Relaxed structures: I4/mcm V5Si3(100) on I4/mmm TiAl3(101)

2 cells of V5Si3(100) on 5 of TiAl3(101), with [001] along [10-1]; the film is strained by +2.1% and −0.2% in the plane and −0.3% along its normal. The learned potential PET-MAD placed the film on the substrate, for up to three pairs of terminations. DFT then relaxed up to 6 Å on each side of the interface, with the rest of the substrate held and the rest of the film rigid, and the same atoms of each slab alone.

The interface (60 Al, 36 Si, 20 Ti and 60 V atoms), relaxed in r2SCAN+rVV10:
176
Lattice="0 9.3611 0 -9.5391 4.6806 0 0 0 40.32" pbc="T T F"
Al -5.727 3.541 6.622
Al -1.911 3.541 6.622
Al -7.635 8.221 6.622
Al -3.819 8.221 6.622
Al -0.004 8.221 6.622
Al -0.003 1.861 7.365
Al -5.726 6.541 7.365
Al -1.911 6.541 7.365
Al -7.634 11.222 7.365
Al -3.818 11.222 7.365
Ti -7.633 4.689 8.202
Ti -3.818 4.689 8.202
Ti -0.002 4.689 8.202
Ti -5.726 9.369 8.202
Ti -1.91 9.369 8.202
Al -1.91 2.728 9.131
Al -7.634 7.408 9.131
Al -3.818 7.408 9.131
Al -0.003 7.408 9.131
Al -5.726 12.089 9.131
Al -0.002 0.776 9.972
Al -5.725 5.457 9.972
Al -1.909 5.456 9.972
Al -7.633 10.137 9.972
Al -3.817 10.137 9.972
Al -3.818 3.524 10.834
Al -0.003 3.524 10.834
Al -5.726 8.204 10.834
Al -1.91 8.204 10.834
Al -7.634 12.885 10.834
Ti -1.908 1.57 11.697
Ti -7.631 6.251 11.697
Ti -3.816 6.251 11.697
Ti 0 6.251 11.697
Ti -5.724 10.931 11.697
Al -5.724 4.299 12.568
Al -1.908 4.299 12.568
Al -7.631 8.98 12.568
Al -3.816 8.98 12.568
Al 0 8.98 12.568
Al -3.816 2.348 13.439
Al 0 2.348 13.439
Al -5.724 7.028 13.439
Al -1.908 7.028 13.439
Al -7.631 11.709 13.439
Al -3.853 5.065 14.311
Al -9.524 9.729 14.269
Al -5.716 9.779 14.274
Al -1.913 9.773 14.282
Al -7.599 5.072 14.354
Ti -9.532 12.468 15.12
Ti -1.911 3.115 15.194
Ti -5.746 3.151 15.214
Ti -7.596 7.786 15.197
Ti -3.788 7.788 15.2
Al -1.895 5.777 15.924
Al -9.517 5.856 16.016
Al -7.685 10.547 16.004
Al -3.809 10.625 16.047
Al -5.681 5.867 16.203
Al -5.694 8.708 16.788
Al -1.802 8.663 16.773
Al -9.508 8.534 16.871
Al -7.766 3.862 17.012
Al -3.814 4.026 16.965
Al -0.205 6.64 17.69
Al -1.818 1.963 17.844
Al -5.9 11.338 17.765
Al -7.683 6.49 17.894
Al -3.191 6.613 18.002
Ti -3.639 9.287 18.412
Ti -7.631 9.316 18.51
Ti -1.665 4.545 18.794
Ti -5.911 4.529 18.911
Ti -0.283 9.343 18.909
Al -5.373 7.22 19.017
Al -3.954 2.598 19.271
Al -9.095 7.495 19.733
Al -8.356 11.916 19.654
Al -5.64 9.746 20.059
V -1.807 7.334 20.324
V -3.504 4.992 20.538
V -1.861 2.578 20.697
V -3.159 9.716 20.769
V -7.953 5.055 20.989
V -6.727 7.379 21.078
V -8.064 9.666 21.079
V -6.362 12.226 21.09
Si -1.065 5.005 21.381
Si -4.18 7.451 21.407
Si -0.85 9.675 21.475
Si -4.057 2.648 21.717
V -9.418 12.046 22.225
V -5.212 5.048 22.3
V -9.44 7.379 22.356
V -5.178 9.695 22.497
V -2.573 6.21 23.017
V -2.54 8.523 23.044
Si -7.288 10.911 23.042
V -2.457 1.476 23.139
Si -7.315 3.874 23.088
V -2.486 3.874 23.13
Si -7.318 6.201 23.095
Si -7.32 8.548 23.121
V -9.474 9.728 23.699
V -5.179 2.711 23.837
V -9.432 5.019 23.762
V -5.165 7.368 23.758
Si -0.907 2.701 24.636
Si -4.13 5.05 24.591
Si -0.936 7.35 24.555
Si -4.09 9.695 24.648
V -6.591 5.03 25.16
V -8 7.376 25.176
V -6.577 9.734 25.172
V -8.013 12.032 25.155
V -3.227 2.7 25.642
V -1.823 5.043 25.629
V -3.231 7.357 25.625
V -1.799 9.704 25.641
Si -8.884 5.033 26.177
Si -5.712 7.367 26.178
Si -8.884 9.713 26.177
Si -5.712 12.047 26.178
V -0.396 2.693 27.032
V -4.663 5.028 27.031
V -0.396 7.374 27.032
V -4.663 9.709 27.031
Si -2.529 1.52 27.721
V -7.299 3.861 27.722
Si -2.528 3.861 27.723
V -7.3 6.202 27.722
Si -2.529 6.201 27.721
V -7.299 8.542 27.722
Si -2.528 8.541 27.723
V -7.3 10.883 27.722
V -0.395 0.354 28.413
V -4.662 2.689 28.413
V -0.395 5.035 28.413
V -4.662 7.369 28.413
Si -5.73 5.03 29.237
Si -8.867 7.374 29.238
Si -5.73 9.711 29.237
Si -8.867 12.054 29.238
V -1.802 2.691 29.802
V -3.256 5.031 29.802
V -1.802 7.371 29.802
V -3.256 9.711 29.802
V -7.988 5.033 30.33
V -6.611 7.374 30.329
V -7.988 9.713 30.33
V -6.611 12.055 30.329
Si -4.111 2.692 30.816
Si -0.945 5.031 30.817
Si -4.111 7.372 30.816
Si -0.945 9.712 30.817
V -5.242 5.034 31.592
V -9.357 7.371 31.593
V -5.242 9.715 31.592
V -9.357 12.052 31.593
V -2.528 1.522 32.358
V -2.529 3.862 32.355
V -2.528 6.202 32.358
V -2.529 8.543 32.355
Si -7.299 3.863 32.527
Si -7.298 6.204 32.527
Si -7.299 8.544 32.527
Si -7.298 10.885 32.527
V -0.004 0.354 33.058
V -5.055 2.691 33.059
V -0.004 5.035 33.058
V -5.055 7.372 33.059
Si -0.843 2.696 33.778
Si -4.22 5.03 33.775
Si -0.843 7.376 33.778
Si -4.22 9.711 33.775

The strained slab of I4/mcm V5Si3(100) alone (36 Si and 60 V atoms), relaxed in r2SCAN+rVV10:
96
Lattice="0 9.3611 0 -9.5391 4.6806 0 0 0 26.88" pbc="T T F"
V -1.717 2.668 6.918
V -3.277 5.013 6.918
V -1.717 7.348 6.918
V -3.277 9.693 6.918
V -8.002 5.003 7.34
V -6.53 7.357 7.34
V -8.002 9.683 7.34
V -6.53 12.038 7.34
Si -4.096 2.67 7.574
Si -0.897 5.01 7.573
Si -4.096 7.351 7.574
Si -0.897 9.691 7.573
V -5.17 5.004 8.419
V -9.362 7.356 8.419
V -5.17 9.685 8.419
V -9.362 12.036 8.419
V -2.496 1.499 9.19
V -2.496 3.84 9.187
V -2.496 6.18 9.19
V -2.496 8.52 9.187
Si -7.266 3.84 9.287
Si -7.266 6.18 9.283
Si -7.266 8.52 9.287
Si -7.266 10.861 9.283
V -5.107 2.67 9.909
V -9.424 5.01 9.908
V -5.107 7.35 9.909
V -9.424 9.691 9.908
Si -0.904 2.671 10.722
Si -4.088 5.008 10.722
Si -0.904 7.352 10.722
Si -4.088 9.689 10.722
V -6.55 5.008 11.34
V -7.981 7.352 11.34
V -6.55 9.688 11.34
V -7.981 12.032 11.34
V -3.207 2.668 11.784
V -1.785 5.011 11.784
V -3.207 7.349 11.784
V -1.785 9.692 11.784
Si -8.851 5.011 12.321
Si -5.68 7.346 12.322
Si -8.851 9.692 12.321
Si -5.68 12.026 12.322
V -0.363 2.672 13.176
V -4.631 5.007 13.175
V -0.363 7.353 13.176
V -4.631 9.688 13.175
Si -2.497 1.499 13.866
V -7.266 3.84 13.866
Si -2.495 3.84 13.867
V -7.268 6.181 13.866
Si -2.497 6.18 13.866
V -7.266 8.521 13.866
Si -2.495 8.52 13.867
V -7.268 10.862 13.866
V -0.363 0.333 14.557
V -4.629 2.668 14.558
V -0.363 5.014 14.557
V -4.629 7.348 14.558
Si -5.697 5.009 15.382
Si -8.835 7.353 15.383
Si -5.697 9.689 15.382
Si -8.835 12.033 15.383
V -1.769 2.67 15.946
V -3.223 5.009 15.947
V -1.769 7.35 15.946
V -3.223 9.69 15.947
V -7.956 5.011 16.474
V -6.578 7.353 16.474
V -7.956 9.692 16.474
V -6.578 12.033 16.474
Si -4.079 2.671 16.961
Si -0.913 5.01 16.961
Si -4.079 7.351 16.961
Si -0.913 9.691 16.961
V -5.209 5.013 17.737
V -9.324 7.35 17.738
V -5.209 9.694 17.737
V -9.324 12.03 17.738
V -2.495 1.501 18.502
V -2.496 3.841 18.5
V -2.495 6.181 18.502
V -2.496 8.522 18.5
Si -7.266 3.842 18.671
Si -7.266 6.183 18.671
Si -7.266 8.523 18.671
Si -7.266 10.863 18.671
V -5.023 2.67 19.203
V -9.51 5.014 19.202
V -5.023 7.351 19.203
V -9.51 9.694 19.202
Si -0.81 2.674 19.922
Si -4.187 5.009 19.919
Si -0.81 7.355 19.922
Si -4.187 9.69 19.919

The interface (60 Al, 36 Si, 20 Ti and 60 V atoms), relaxed in r2SCAN+rVV10:
176
Lattice="0 9.3611 0 -9.5391 4.6806 0 0 0 40.32" pbc="T T F"
Al -0.001 0.334 6.621
Al -5.724 5.015 6.621
Al -1.909 5.015 6.621
Al -7.632 9.695 6.621
Al -3.817 9.695 6.621
Ti -3.817 3.157 7.41
Ti -0.002 3.157 7.41
Ti -5.725 7.838 7.41
Ti -1.91 7.838 7.41
Ti -7.633 12.518 7.41
Al -1.907 1.221 8.232
Al -7.631 5.902 8.232
Al -3.815 5.902 8.232
Al 0 5.902 8.232
Al -5.723 10.582 8.232
Al -5.724 3.915 9.166
Al -1.908 3.916 9.166
Al -7.631 8.596 9.166
Al -3.816 8.596 9.166
Al 0 8.596 9.166
Al -3.818 1.968 10.005
Al -0.003 1.968 10.005
Al -5.726 6.649 10.005
Al -1.91 6.649 10.005
Al -7.634 11.329 10.005
Ti -7.631 4.698 10.884
Ti -3.816 4.698 10.884
Ti 0 4.698 10.884
Ti -5.724 9.378 10.884
Ti -1.908 9.378 10.884
Al -1.908 2.744 11.742
Al -7.631 7.424 11.742
Al -3.816 7.424 11.742
Al 0 7.424 11.742
Al -5.724 12.105 11.742
Al 0 0.792 12.613
Al -5.724 5.473 12.613
Al -1.908 5.473 12.613
Al -7.631 10.153 12.613
Al -3.816 10.153 12.613
Al -3.816 3.521 13.484
Al 0 3.522 13.484
Al -5.724 8.202 13.484
Al -1.908 8.202 13.484
Al -7.631 12.883 13.484
Ti -1.89 1.566 14.348
Ti -3.813 6.253 14.346
Ti -7.625 6.252 14.365
Ti -0.008 6.262 14.357
Ti -5.735 10.936 14.361
Al -5.722 4.299 15.225
Al -1.913 4.309 15.204
Al -7.657 8.978 15.227
Al -3.795 8.965 15.216
Al -9.535 13.655 15.235
Al -3.786 2.332 16.042
Al -5.694 7.019 16.111
Al -9.537 7.051 16.09
Al -1.944 7.05 16.127
Al -7.654 11.691 16.134
Al -5.71 9.768 16.834
Al -0.095 5.095 16.946
Al -7.619 5.067 17.007
Al -3.762 5.064 16.968
Al -1.904 9.751 16.951
Ti -5.592 3.043 17.8
Ti -1.984 3.138 17.779
Ti -7.62 7.878 17.845
Ti -0.018 7.81 17.89
Ti -3.866 7.859 18.035
Al -0.043 1.235 18.603
Al -5.639 5.725 18.609
Al -3.678 10.644 18.676
Al -1.993 6.1 18.787
Al -7.968 10.565 18.878
Al -5.831 9.299 19.325
Al -7.394 12.963 19.51
Al -0.507 4.257 19.566
Al -1.63 8.842 19.7
Al -7.644 6.599 20.082
V -3.819 4.674 20.401
V -5.228 11.746 20.566
V -5.237 7.174 20.695
V -0.202 6.867 20.866
V -3.795 9.305 20.871
V -0.484 2.157 21.073
V -8.894 4.629 21.085
V -8.202 9.06 21.131
Si -2.932 2.333 21.421
Si -6.187 4.771 21.427
Si -2.817 6.95 21.403
Si -5.984 9.437 21.762
V -1.808 4.615 22.185
V -7.162 11.727 22.222
V -1.818 9.272 22.326
V -7.152 6.973 22.505
V -4.532 3.503 22.997
V -4.476 5.803 23.011
Si -9.204 10.427 23.002
Si -9.285 8.108 23.104
V -4.404 8.117 23.131
Si -9.289 12.763 23.097
Si -9.29 5.774 23.175
V -4.385 10.537 23.151
V -1.891 2.292 23.747
V -7.135 4.597 23.757
V -1.837 6.9 23.752
V -7.12 9.298 23.86
Si -2.89 4.608 24.541
Si -6.026 6.945 24.641
Si -2.84 9.291 24.632
Si -6.088 11.665 24.567
V -0.423 4.634 25.148
V -8.56 11.609 25.148
V -8.516 6.973 25.192
V -0.408 9.28 25.215
V -3.773 2.302 25.63
V -5.186 4.612 25.627
V -3.74 6.949 25.634
V -5.172 9.313 25.643
Si -1.292 2.281 26.18
Si -7.66 4.615 26.181
Si -1.292 6.961 26.18
Si -7.66 9.296 26.181
V -2.343 4.622 27.034
V -6.611 6.957 27.034
V -2.343 9.303 27.034
V -6.611 11.637 27.034
Si -4.477 3.449 27.724
V -9.246 5.79 27.724
Si -4.475 5.79 27.726
V -9.248 8.131 27.725
Si -4.477 8.13 27.724
V -9.246 10.47 27.724
Si -4.475 10.47 27.726
V -9.248 12.811 27.725
V -2.343 2.283 28.416
V -6.609 4.618 28.416
V -2.343 6.964 28.416
V -6.609 9.298 28.416
Si -1.276 4.622 29.241
Si -7.677 6.959 29.24
Si -1.276 9.303 29.241
Si -7.677 11.639 29.24
V -3.749 4.619 29.805
V -5.203 6.959 29.805
V -3.749 9.3 29.805
V -5.203 11.64 29.805
V -0.397 2.281 30.333
V -8.558 4.622 30.332
V -0.397 6.961 30.333
V -8.558 9.303 30.332
Si -2.893 2.28 30.82
Si -6.059 4.62 30.819
Si -2.893 6.96 30.82
Si -6.059 9.301 30.819
V -1.765 4.619 31.596
V -7.189 6.963 31.595
V -1.765 9.3 31.596
V -7.189 11.643 31.595
V -4.475 3.45 32.36
V -4.476 5.791 32.358
V -4.475 8.131 32.36
V -4.476 10.472 32.358
Si -9.246 5.792 32.529
Si -9.246 8.133 32.53
Si -9.246 10.473 32.529
Si -9.246 12.813 32.53
V -1.951 2.283 33.06
V -7.003 4.62 33.061
V -1.951 6.963 33.06
V -7.003 9.301 33.061
Si -2.791 4.624 33.78
Si -6.167 6.959 33.777
Si -2.791 9.305 33.78
Si -6.167 11.639 33.777

The interface (60 Al, 36 Si, 20 Ti and 60 V atoms), relaxed in r2SCAN+rVV10:
176
Lattice="0 9.3611 0 -9.5391 4.6806 0 0 0 40.32" pbc="T T F"
Al -5.727 3.541 6.698
Al -1.911 3.541 6.698
Al -7.635 8.221 6.698
Al -3.819 8.221 6.698
Al -0.004 8.221 6.698
Al -0.003 1.861 7.441
Al -5.726 6.541 7.441
Al -1.911 6.541 7.441
Al -7.634 11.222 7.441
Al -3.818 11.222 7.441
Ti -7.633 4.689 8.278
Ti -3.818 4.689 8.278
Ti -0.002 4.689 8.278
Ti -5.726 9.369 8.278
Ti -1.91 9.369 8.278
Al -1.91 2.728 9.207
Al -7.634 7.408 9.207
Al -3.818 7.408 9.207
Al -0.003 7.408 9.207
Al -5.726 12.089 9.207
Al -0.002 0.776 10.048
Al -5.725 5.457 10.048
Al -1.909 5.456 10.048
Al -7.633 10.137 10.048
Al -3.817 10.137 10.048
Al -3.818 3.524 10.909
Al -0.003 3.524 10.909
Al -5.726 8.204 10.909
Al -1.91 8.204 10.909
Al -7.634 12.885 10.909
Ti -1.908 1.57 11.773
Ti -7.631 6.251 11.773
Ti -3.816 6.251 11.773
Ti 0 6.251 11.773
Ti -5.724 10.931 11.773
Al -5.724 4.299 12.644
Al -1.908 4.299 12.644
Al -7.631 8.98 12.644
Al -3.816 8.98 12.644
Al 0 8.98 12.644
Al -3.816 2.348 13.515
Al 0 2.348 13.515
Al -5.724 7.028 13.515
Al -1.908 7.028 13.515
Al -7.631 11.709 13.515
Al -7.623 5.076 14.379
Al -3.789 5.071 14.366
Al -0.014 5.096 14.377
Al -5.716 9.746 14.396
Al -1.942 9.744 14.378
Ti -1.912 3.123 15.231
Ti -7.613 7.829 15.198
Ti -5.706 3.119 15.285
Ti -3.819 7.802 15.286
Ti -0.022 7.803 15.268
Al -0.046 1.171 16.063
Al -5.621 5.836 16.091
Al -7.589 10.533 16.13
Al -3.849 10.529 16.144
Al -1.96 5.879 16.192
Al -7.649 3.866 16.942
Al -9.516 8.73 16.888
Al -3.729 3.916 17.017
Al -1.981 8.575 17.042
Al -5.722 8.609 17.086
Al -7.611 6.612 17.529
Al -1.943 1.914 17.767
Al -9.505 11.301 17.879
Al -5.724 11.264 17.993
Al -3.947 6.613 18.146
Ti -5.719 4.599 18.562
Ti -0.001 0.037 18.65
Ti -1.788 4.679 18.941
Ti -7.611 9.348 19.03
Ti -3.808 9.373 19.005
Al -9.51 7.439 19.132
Al -1.858 7.425 19.525
Al -3.633 2.742 19.584
Al -7.745 12.335 19.603
Al -6.973 6.409 19.862
Si -5.705 8.417 20.586
Si -9.334 10.581 20.561
Si -5.661 3.593 20.791
Si -9.261 5.913 20.874
V -4.768 5.994 21.233
V -4.818 10.619 21.429
V -0.456 3.674 21.492
V -0.425 8.317 21.453
Si -2.636 4.816 21.834
Si -2.613 9.513 21.855
Si -2.631 7.166 22.039
Si -2.642 2.477 22.054
V -7.407 4.804 22.105
V -7.415 7.243 22.19
V -7.455 9.518 22.178
V -7.473 11.79 22.193
V -4.702 8.367 22.82
V -4.714 3.679 22.938
V -0.547 5.98 22.901
V -0.613 1.324 22.986
Si -5.797 6.008 23.602
Si -9.022 8.343 23.716
Si -5.822 10.673 23.68
Si -8.997 13.036 23.691
V -1.979 3.697 24.145
V -3.324 5.962 24.145
V -1.959 8.37 24.143
V -3.334 10.64 24.167
V -6.682 3.665 24.675
V -8.116 6.005 24.681
V -6.683 8.327 24.677
V -8.152 10.678 24.689
Si -4.216 8.323 25.229
Si -1.079 1.321 25.296
Si -4.214 3.64 25.274
Si -1.083 6.009 25.257
V -0.014 3.653 26.089
V -5.285 5.998 26.089
V -0.014 8.333 26.089
V -5.285 10.679 26.089
V -2.649 2.486 26.779
Si -7.419 4.826 26.779
V -2.65 4.827 26.78
Si -7.417 7.166 26.781
V -2.649 7.166 26.779
Si -7.419 9.506 26.779
V -2.65 9.507 26.78
Si -7.417 11.847 26.781
V -0.012 1.313 27.471
V -5.285 3.659 27.471
V -0.012 5.994 27.471
V -5.285 8.34 27.471
Si -1.062 3.653 28.324
Si -4.233 6 28.325
Si -1.062 8.334 28.324
Si -4.233 10.681 28.325
V -6.692 5.996 28.869
V -8.143 8.335 28.869
V -6.692 10.677 28.869
V -8.143 13.016 28.869
V -1.917 1.317 29.284
V -3.38 3.656 29.284
V -1.917 5.998 29.284
V -3.38 8.337 29.284
Si -5.839 3.654 29.92
Si -8.997 5.994 29.919
Si -5.839 8.335 29.92
Si -8.997 10.675 29.919
V -0.484 3.656 30.701
V -4.812 5.995 30.701
V -0.484 8.337 30.701
V -4.812 10.676 30.701
Si -2.649 2.486 31.334
Si -2.646 4.827 31.33
Si -2.649 7.166 31.334
Si -2.646 9.507 31.33
V -7.416 4.825 31.489
V -7.421 7.165 31.491
V -7.416 9.506 31.489
V -7.421 11.845 31.491
V -0.582 1.317 32.201
V -4.712 3.657 32.203
V -0.582 5.997 32.201
V -4.712 8.337 32.203
Si -5.764 6 33.038
Si -9.072 8.339 33.037
Si -5.764 10.68 33.038
Si -9.072 13.02 33.037
V -1.974 3.655 33.31
V -3.324 5.989 33.31
V -1.974 8.336 33.31
V -3.324 10.669 33.31
V -6.661 3.665 33.689
V -8.178 6.001 33.686
V -6.661 8.345 33.689
V -8.178 10.682 33.686

The strained slab of I4/mcm V5Si3(100) alone (36 Si and 60 V atoms), relaxed in r2SCAN+rVV10:
96
Lattice="0 9.3611 0 -9.5391 4.6806 0 0 0 26.88" pbc="T T F"
Si -5.735 3.629 6.952
Si -9.106 5.973 6.952
Si -5.735 8.309 6.951
Si -9.106 10.654 6.952
V -0.416 3.631 7.678
V -4.885 5.971 7.678
V -0.416 8.312 7.678
V -4.885 10.651 7.678
Si -2.651 2.461 8.201
Si -2.651 4.801 8.198
Si -2.651 7.141 8.201
Si -2.65 9.482 8.197
V -7.42 4.801 8.357
V -7.42 7.141 8.363
V -7.42 9.482 8.357
V -7.42 11.821 8.363
V -0.61 1.289 9.119
V -4.692 3.633 9.119
V -0.61 5.97 9.119
V -4.692 8.313 9.118
Si -5.833 5.972 9.908
Si -9.007 8.311 9.908
Si -5.833 10.652 9.908
Si -9.007 12.991 9.908
V -1.968 3.631 10.408
V -3.333 5.97 10.408
V -1.968 8.312 10.408
V -3.333 10.651 10.408
V -6.693 3.631 10.92
V -8.148 5.969 10.919
V -6.693 8.312 10.92
V -8.148 10.65 10.919
Si -1.078 1.288 11.488
Si -4.224 3.63 11.488
Si -1.078 5.969 11.488
Si -4.224 8.31 11.488
V -0.016 3.626 12.323
V -5.287 5.972 12.323
V -0.016 8.307 12.323
V -5.287 10.653 12.323
V -2.651 2.459 13.013
Si -7.421 4.799 13.013
V -2.652 4.8 13.014
Si -7.419 7.14 13.015
V -2.651 7.14 13.013
Si -7.421 9.48 13.013
V -2.652 9.481 13.014
Si -7.419 11.82 13.015
V -0.014 1.287 13.705
V -5.287 3.633 13.705
V -0.014 5.968 13.705
V -5.287 8.314 13.705
Si -1.064 3.627 14.558
Si -4.235 5.974 14.559
Si -1.064 8.307 14.558
Si -4.235 10.654 14.559
V -6.694 5.97 15.103
V -8.146 8.309 15.103
V -6.694 10.65 15.103
V -8.146 12.99 15.103
V -1.919 1.291 15.518
V -3.382 3.63 15.518
V -1.919 5.971 15.518
V -3.382 8.31 15.518
Si -5.841 3.628 16.154
Si -8.999 5.968 16.153
Si -5.841 8.308 16.154
Si -8.999 10.649 16.153
V -0.486 3.63 16.935
V -4.814 5.969 16.935
V -0.486 8.311 16.935
V -4.814 10.65 16.935
Si -2.651 2.459 17.567
Si -2.648 4.8 17.564
Si -2.651 7.14 17.567
Si -2.648 9.481 17.564
V -7.418 4.799 17.723
V -7.423 7.138 17.724
V -7.418 9.479 17.723
V -7.423 11.819 17.724
V -0.584 1.29 18.435
V -4.715 3.631 18.437
V -0.584 5.971 18.435
V -4.715 8.311 18.437
Si -5.766 5.973 19.272
Si -9.075 8.313 19.271
Si -5.766 10.654 19.272
Si -9.075 12.993 19.271
V -1.976 3.629 19.544
V -3.326 5.962 19.544
V -1.976 8.309 19.544
V -3.326 10.643 19.544
V -6.663 3.639 19.923
V -8.18 5.975 19.92
V -6.663 8.319 19.923
V -8.18 10.655 19.92
